Relaxed structures: Pbca ZnAs(100) on Fd-3m La2Sn2O7(100)

1 cell of ZnAs(100) on 1 of La2Sn2O7(100), with [010] along [011]; the film is strained by +4.9% and +0.5% in the plane and −1.8% along its normal. The learned potential PET-MAD placed the film on the substrate, for up to three pairs of terminations. DFT then relaxed up to 6 Å on each side of the interface, with the rest of the substrate held and the rest of the film rigid, and the same atoms of each slab alone.

The interface (32 As, 14 La, 49 O, 14 Sn and 32 Zn atoms), relaxed in r2SCAN+rVV10:
141
Lattice="7.5693 0 0 0 7.5693 0 0 0 56" pbc="T T F"
Sn 3.788 1.858 7.58
La 7.564 5.153 7.609
O 3.788 7.557 8.14
O 7.568 7.235 8.371
O 2.194 2.33 8.619
O 5.38 2.328 8.623
O 1.998 5.298 8.664
O 5.567 5.295 8.664
O 0 3.703 9.409
La 1.86 7.494 9.706
La 5.706 7.495 9.712
Sn 1.9 3.805 10.05
Sn 5.671 3.805 10.053
O 3.785 3.799 10.855
O 3.782 7.556 11.175
O 1.6 2.229 11.344
O 5.968 2.231 11.345
O 1.589 5.351 11.375
O 5.979 5.352 11.372
O 7.565 0.002 11.733
Sn -0.001 1.875 12.606
La 3.782 1.855 12.57
Sn 0 5.702 12.628
La 3.783 5.716 12.594
O 0 3.785 13.491
O 1.554 1.554 13.969
O 6.015 1.554 13.969
O 3.785 3.785 13.969
O 1.554 6.015 13.969
O 6.015 6.015 13.969
O 3.785 0 14.447
Sn 1.892 0 15.307
Sn 5.677 0 15.307
La 1.892 3.785 15.307
La 5.677 3.785 15.307
O 0 0 16.167
O 2.23 1.554 16.645
O 5.339 1.554 16.645
O 0 3.785 16.645
O 2.23 6.015 16.645
O 5.339 6.015 16.645
O 3.785 3.785 17.123
La 0 1.892 17.983
Sn 3.785 1.892 17.983
La 0 5.677 17.983
Sn 3.785 5.677 17.983
O 3.785 0 18.843
O 0 0 19.321
O 2.23 2.23 19.321
O 5.339 2.23 19.321
O 2.23 5.339 19.321
O 5.339 5.339 19.321
O 0 3.785 19.799
Sn 1.923 3.78 20.609
La 1.943 7.563 20.608
La 5.631 7.563 20.642
Sn 5.654 3.778 20.65
O 3.78 3.778 21.555
O 1.6 2.227 21.941
O 1.609 5.331 21.941
O 5.968 2.191 21.99
O 5.964 5.342 22.017
O 3.779 7.557 22.13
O 7.547 7.537 22.361
Sn 0.025 1.858 23.149
Sn 0.037 5.655 23.161
La 3.681 1.914 23.466
La 3.706 5.619 23.453
O 7.464 3.755 23.916
O 1.482 1.389 24.473
O 1.487 5.927 24.561
O 6.142 1.41 24.707
O 4.321 3.773 24.764
O 6.131 6.145 24.754
O 3.627 7.562 25.31
As 6.456 0.008 25.798
La 6.208 3.784 25.762
Sn 1.63 7.47 25.832
Zn 4.436 0.282 27.052
As 2.05 2.983 27.252
Zn 3.769 4.284 28.391
Zn 1.969 6.83 28.378
As 6.004 5.206 28.589
Zn 0.11 3.235 28.739
As 3.223 1.477 28.805
As 7.086 1.205 30.04
As 2.143 5.113 30.119
Zn 5.58 6.837 30.489
Zn 3.754 3.001 30.793
Zn 1.775 0.981 31.034
Zn 7.292 4.883 30.975
As 6.083 2.769 31.616
As 3.325 6.629 31.628
As 2.225 2.804 32.841
As 7.106 6.586 32.841
Zn 5.646 1.033 33.406
Zn 3.667 4.815 33.412
Zn 7.457 3.021 33.792
Zn 1.871 6.798 33.795
As 3.307 1.241 34.361
As 6.004 5.035 34.362
As 7.094 1.241 35.615
As 2.215 5.037 35.62
Zn 3.669 3.021 36.186
Zn 5.654 6.801 36.189
Zn 1.861 1.032 36.574
Zn 7.448 4.821 36.57
As 6.009 2.805 37.135
As 3.321 6.583 37.143
As 2.225 2.804 38.399
As 7.106 6.586 38.399
Zn 5.646 1.033 38.965
Zn 3.667 4.815 38.971
Zn 7.457 3.021 39.35
Zn 1.871 6.798 39.353
As 3.307 1.241 39.919
As 6.004 5.035 39.92
As 7.094 1.241 41.173
As 2.215 5.037 41.179
Zn 3.669 3.021 41.745
Zn 5.654 6.801 41.747
Zn 1.861 1.032 42.132
Zn 7.448 4.821 42.128
As 6.009 2.805 42.694
As 3.321 6.583 42.701
As 2.231 2.817 43.922
As 7.095 6.606 43.922
Zn 5.649 1.029 44.554
Zn 3.681 4.805 44.555
Zn 7.459 2.978 44.821
Zn 1.872 6.761 44.824
As 3.297 1.285 45.499
As 6.03 5.072 45.497
As 7.016 1.291 46.84
As 2.316 5.077 46.841
Zn 3.999 3.185 47.081
Zn 5.336 6.965 47.082
Zn 1.74 0.54 47.373
Zn 0.024 4.32 47.366
As 6.008 2.857 48.447
As 3.325 6.642 48.447

The slab of Fd-3m La2Sn2O7(100) alone (14 La, 49 O and 14 Sn atoms), relaxed in r2SCAN+rVV10:
77
Lattice="7.5693 0 0 0 7.5693 0 0 0 32" pbc="T T F"
Sn 3.788 1.858 6.957
La 7.564 5.153 6.986
O 3.788 7.557 7.517
O 7.568 7.235 7.747
O 2.194 2.33 7.996
O 5.38 2.328 8
O 1.998 5.298 8.04
O 5.567 5.295 8.041
O 0 3.703 8.786
La 1.86 7.494 9.083
La 5.706 7.495 9.088
Sn 1.9 3.805 9.427
Sn 5.671 3.805 9.43
O 3.785 3.799 10.232
O 3.782 7.556 10.552
O 1.6 2.229 10.721
O 5.968 2.231 10.722
O 5.979 5.352 10.749
O 1.589 5.351 10.752
O 7.565 0.002 11.11
La 3.782 1.855 11.947
Sn -0.001 1.875 11.983
Sn 0 5.702 12.005
La 3.783 5.716 11.971
O 0 3.785 12.868
O 1.554 1.554 13.346
O 6.015 1.554 13.346
O 3.785 3.785 13.346
O 1.554 6.015 13.346
O 6.015 6.015 13.346
O 3.785 0 13.824
Sn 1.892 0 14.684
Sn 5.677 0 14.684
La 1.892 3.785 14.684
La 5.677 3.785 14.684
O 0 0 15.544
O 2.23 1.554 16.022
O 5.339 1.554 16.022
O 0 3.785 16.022
O 2.23 6.015 16.022
O 5.339 6.015 16.022
O 3.785 3.785 16.5
La 0 1.892 17.36
Sn 3.785 1.892 17.36
La 0 5.677 17.36
Sn 3.785 5.677 17.36
O 3.785 0 18.22
O 0 0 18.698
O 2.23 2.23 18.698
O 5.339 2.23 18.698
O 2.23 5.339 18.698
O 5.339 5.339 18.698
O 0 3.785 19.176
La 5.554 0 19.917
Sn 5.682 3.784 20.015
La 1.932 0 20.08
Sn 1.911 3.785 20.058
O 3.824 3.784 20.914
O 6.061 2.099 21.241
O 6.061 5.47 21.24
O 3.807 0 21.386
O 1.551 2.209 21.388
O 1.551 5.361 21.388
O 0.568 0 22.484
Sn 7.512 1.94 22.653
Sn 7.512 5.63 22.652
La 3.894 1.936 22.871
La 3.894 5.633 22.869
O 7.487 3.785 23.222
O 5.965 1.748 23.971
O 5.963 5.822 23.968
O 4.117 3.785 24.246
O 3.402 7.568 24.212
Sn 1.493 0 24.493
O 1.122 1.873 24.497
O 1.117 5.698 24.501
La 6.15 3.786 25.076

The strained slab of Pbca ZnAs(100) alone (32 As and 32 Zn atoms), relaxed in r2SCAN+rVV10:
64
Lattice="7.5693 0 0 0 7.5693 0 0 0 34.56" pbc="T T F"
As 2.238 2.803 6.589
As 7.075 6.587 6.589
Zn 5.536 0.513 7.685
Zn 3.78 4.297 7.684
Zn 0.247 3.111 7.985
Zn 1.5 6.894 7.982
As 3.224 1.216 8.21
As 6.09 5.002 8.211
As 7.09 1.224 9.566
As 2.223 5.007 9.565
Zn 3.662 2.887 10.185
Zn 5.652 6.672 10.189
Zn 1.877 0.95 10.502
Zn 7.437 4.734 10.503
As 6.003 2.743 11.128
As 3.307 6.527 11.129
As 2.217 2.735 12.353
As 7.098 6.517 12.354
Zn 5.639 0.964 12.919
Zn 3.659 4.745 12.925
Zn 7.449 2.951 13.304
Zn 1.864 6.729 13.307
As 3.3 1.171 13.873
As 5.997 4.966 13.874
As 7.086 1.172 15.128
As 2.208 4.968 15.133
Zn 3.661 2.951 15.699
Zn 5.647 6.731 15.701
Zn 1.853 0.962 16.086
Zn 7.44 4.751 16.082
As 6.002 2.736 16.648
As 3.313 6.514 16.655
As 2.217 2.735 17.912
As 7.098 6.517 17.912
Zn 5.639 0.964 18.477
Zn 3.659 4.745 18.483
Zn 7.449 2.951 18.862
Zn 1.864 6.729 18.865
As 3.3 1.171 19.431
As 5.997 4.966 19.432
As 7.086 1.172 20.686
As 2.208 4.968 20.691
Zn 3.661 2.951 21.257
Zn 5.647 6.731 21.26
Zn 1.853 0.962 21.644
Zn 7.44 4.751 21.64
As 6.002 2.736 22.206
As 3.313 6.514 22.213
As 2.224 2.748 23.434
As 7.088 6.537 23.435
Zn 5.641 0.96 24.067
Zn 3.673 4.736 24.068
Zn 7.451 2.908 24.333
Zn 1.864 6.692 24.336
As 3.289 1.216 25.012
As 6.023 5.003 25.01
As 7.008 1.222 26.352
As 2.308 5.008 26.353
Zn 3.992 3.116 26.593
Zn 5.328 6.896 26.594
Zn 1.733 0.471 26.885
Zn 0.016 4.251 26.878
As 6.001 2.788 27.959
As 3.318 6.572 27.959

The interface (32 As, 14 La, 49 O, 14 Sn and 32 Zn atoms), relaxed in r2SCAN+rVV10:
141
Lattice="7.5693 0 0 0 7.5693 0 0 0 56" pbc="T T F"
O 2.371 5.312 6.525
La 0.355 5.143 7.741
Sn 3.703 5.51 7.91
O 5.357 4.564 8.492
O 4.165 7.289 8.597
O 0.045 7.038 8.77
O 2.5 2.347 9.105
O 2.227 5.332 9.232
O 0.009 3.722 9.599
La 2.046 0.318 9.899
La 5.886 7.566 10.228
Sn 1.935 3.702 10.435
Sn 5.741 3.844 10.406
O 3.889 3.81 11.229
O 3.84 0.027 11.518
O 6.057 2.164 11.486
O 6.036 5.465 11.531
O 1.599 2.163 11.719
O 1.573 5.165 11.8
O 0.005 0 12.131
La 3.709 5.725 12.916
La 3.775 1.84 12.967
Sn 0.015 1.865 12.987
Sn 0.011 5.699 12.981
O 0 3.785 13.822
O 1.554 1.554 14.3
O 6.015 1.554 14.3
O 3.785 3.785 14.3
O 1.554 6.015 14.3
O 6.015 6.015 14.3
O 3.785 0 14.778
Sn 1.892 0 15.638
Sn 5.677 0 15.638
La 1.892 3.785 15.638
La 5.677 3.785 15.638
O 0 0 16.498
O 2.23 1.554 16.976
O 5.339 1.554 16.976
O 0 3.785 16.976
O 2.23 6.015 16.976
O 5.339 6.015 16.976
O 3.785 3.785 17.454
La 0 1.892 18.314
Sn 3.785 1.892 18.314
La 0 5.677 18.314
Sn 3.785 5.677 18.314
O 3.785 0 19.174
O 0 0 19.652
O 2.23 2.23 19.652
O 5.339 2.23 19.652
O 2.23 5.339 19.652
O 5.339 5.339 19.652
O 0 3.785 20.13
La 1.94 0.038 20.975
La 5.626 0.073 21.007
Sn 1.917 3.772 20.963
Sn 5.651 3.762 20.983
O 3.776 3.78 21.822
O 1.584 2.203 22.232
O 6.096 2.222 22.279
O 1.63 5.345 22.419
O 5.889 5.338 22.368
O 3.771 7.555 22.409
O 7.538 7.505 22.674
Sn 7.514 5.65 23.472
Sn 0.073 1.825 23.564
La 3.772 5.542 23.681
La 3.526 1.792 24.012
O 0.092 3.801 24.274
O 1.497 1.307 24.829
O 6.119 1.497 24.989
O 4.341 3.817 25.112
O 6.771 6.064 25.307
O 3.974 7.286 25.304
La 6.27 3.634 26.109
Sn 5.69 7.538 26.211
O 5.885 1.647 27.679
As 1.714 2.876 28.098
As 5.269 5.838 28.23
Zn 7.54 1.327 28.734
Zn 5.173 2.423 29.297
Zn 3.588 7.1 29.339
Zn 1.2 4.829 29.486
As 7.002 6.631 29.771
As 2.945 1.798 29.901
As 6.898 2.796 31.059
As 3.102 5.473 31.158
Zn 5.217 6.952 31.729
Zn 1.25 1.332 31.768
Zn 7.106 5.138 31.992
Zn 3.335 3.131 32.081
As 5.368 1.734 32.652
As 1.552 6.564 32.668
As 1.574 2.827 33.901
As 5.356 5.515 33.901
Zn 7.127 1.367 34.466
Zn 3.346 6.957 34.472
Zn 5.139 3.178 34.851
Zn 1.362 5.162 34.855
As 3.125 1.725 35.421
As 6.92 6.597 35.42
As 6.919 2.815 36.675
As 3.123 5.505 36.68
Zn 1.359 1.375 37.249
Zn 5.14 6.959 37.246
Zn 3.34 3.169 37.629
Zn 7.129 5.151 37.633
As 5.355 1.73 38.195
As 1.577 6.611 38.203
As 1.574 2.827 39.459
As 5.356 5.515 39.459
Zn 7.127 1.367 40.024
Zn 3.346 6.957 40.03
Zn 5.139 3.178 40.409
Zn 1.362 5.162 40.413
As 3.125 1.725 40.979
As 6.92 6.597 40.979
As 6.919 2.815 42.233
As 3.123 5.505 42.238
Zn 1.359 1.375 42.807
Zn 5.14 6.959 42.804
Zn 3.34 3.169 43.188
Zn 7.129 5.151 43.191
As 5.355 1.73 43.753
As 1.577 6.611 43.761
As 1.554 2.816 44.982
As 5.343 5.522 44.981
Zn 7.131 1.369 45.614
Zn 3.355 6.971 45.615
Zn 5.182 3.18 45.88
Zn 1.399 5.162 45.883
As 3.088 1.751 46.557
As 6.875 6.587 46.559
As 6.869 2.737 47.9
As 3.083 5.606 47.9
Zn 1.195 1.057 48.142
Zn 4.975 7.29 48.14
Zn 3.84 3.314 48.425
Zn 0.051 5.031 48.432
As 5.303 1.729 49.507
As 1.518 6.615 49.506

The interface (32 As, 14 La, 49 O, 14 Sn and 32 Zn atoms), relaxed in r2SCAN+rVV10:
141
Lattice="7.5693 0 0 0 7.5693 0 0 0 57.6" pbc="T T F"
O 2.099 5.888 7.107
O 5.457 5.877 7.099
La 7.564 5.438 7.945
Sn 3.781 5.92 8.116
O 3.782 0.034 9.299
O 7.566 7.157 9.451
O 2.341 5.162 9.587
O 5.231 5.166 9.587
O 0 3.719 10.039
La 1.871 7.433 10.671
La 5.694 7.432 10.672
Sn 1.823 3.87 10.979
Sn 5.745 3.87 10.976
O 3.784 3.662 11.707
O 1.549 2.185 12.068
O 6.021 2.187 12.068
O 3.783 7.54 12.177
O 1.559 5.381 12.262
O 6.011 5.38 12.261
O 7.566 0.009 12.693
Sn 0 1.873 13.501
La 3.784 1.853 13.475
La 3.785 5.713 13.534
Sn 0 5.726 13.567
O 0 3.785 14.376
O 1.554 1.554 14.854
O 6.015 1.554 14.854
O 3.785 3.785 14.854
O 1.554 6.015 14.854
O 6.015 6.015 14.854
O 3.785 0 15.332
Sn 1.892 0 16.192
Sn 5.677 0 16.192
La 1.892 3.785 16.192
La 5.677 3.785 16.192
O 0 0 17.053
O 2.23 1.554 17.531
O 5.339 1.554 17.531
O 0 3.785 17.531
O 2.23 6.015 17.531
O 5.339 6.015 17.531
O 3.785 3.785 18.009
La 0 1.892 18.869
Sn 3.785 1.892 18.869
La 0 5.677 18.869
Sn 3.785 5.677 18.869
O 3.785 0 19.729
O 0 0 20.207
O 2.23 2.23 20.207
O 5.339 2.23 20.207
O 2.23 5.339 20.207
O 5.339 5.339 20.207
O 0 3.785 20.685
La 5.646 0.006 21.529
Sn 1.911 3.784 21.545
Sn 5.652 3.781 21.522
La 1.92 0.011 21.558
O 3.785 3.785 22.378
O 3.8 0.015 22.888
O 1.608 2.236 22.94
O 5.979 2.244 22.888
O 1.603 5.345 22.937
O 5.964 5.337 22.851
O 0.009 7.567 23.294
Sn 7.505 5.661 24.116
Sn 7.528 1.91 24.168
La 3.824 1.934 24.322
La 3.807 5.642 24.286
O 0.047 3.812 25.023
O 6.126 1.507 25.641
O 4.174 3.807 25.607
O 6.092 6.057 25.564
O 3.652 7.563 25.738
Sn 5.349 7.549 26.795
La 5.997 3.876 26.872
O 5.166 1.718 27.996
O 5.35 6.046 28.157
As 0.702 4.345 29.262
As 4.424 1.774 29.62
Zn 6.4 5.919 29.772
Zn 2.861 0.094 30.37
Zn 4.348 4.103 30.522
Zn 0.386 2.388 30.654
As 2.261 5.38 30.818
As 6.156 0.642 30.927
As 2.322 1.782 32.208
As 6.154 4.487 32.169
Zn 4.428 0.291 32.84
Zn 0.591 5.889 32.772
Zn 6.373 2.118 33.133
Zn 2.571 4.115 33.156
As 0.813 0.641 33.734
As 4.585 5.517 33.738
As 4.594 1.737 34.977
As 0.806 4.426 34.977
Zn 2.578 0.278 35.542
Zn 6.365 5.867 35.549
Zn 0.59 2.088 35.928
Zn 4.382 4.072 35.931
As 6.145 0.636 36.498
As 2.37 5.508 36.497
As 2.37 1.725 37.751
As 6.143 4.416 37.757
Zn 4.379 0.286 38.325
Zn 0.591 5.87 38.322
Zn 6.359 2.079 38.706
Zn 2.579 4.061 38.71
As 0.806 0.641 39.271
As 4.597 5.521 39.279
As 4.594 1.737 40.536
As 0.806 4.426 40.535
Zn 2.578 0.278 41.101
Zn 6.365 5.867 41.107
Zn 0.59 2.088 41.486
Zn 4.382 4.072 41.489
As 6.145 0.636 42.056
As 2.37 5.508 42.055
As 2.37 1.725 43.31
As 6.143 4.416 43.315
Zn 4.379 0.286 43.883
Zn 0.591 5.87 43.881
Zn 6.359 2.079 44.264
Zn 2.579 4.061 44.268
As 0.806 0.641 44.83
As 4.597 5.521 44.837
As 4.574 1.727 46.059
As 0.793 4.432 46.058
Zn 2.582 0.28 46.69
Zn 6.375 5.881 46.692
Zn 0.633 2.09 46.957
Zn 4.419 4.072 46.96
As 6.108 0.662 47.633
As 2.326 5.497 47.636
As 2.32 1.647 48.976
As 6.103 4.517 48.977
Zn 0.426 6.2 49.217
Zn 4.215 7.537 49.218
Zn 6.86 2.225 49.502
Zn 3.071 3.941 49.509
As 0.754 0.64 50.583
As 4.538 5.526 50.583
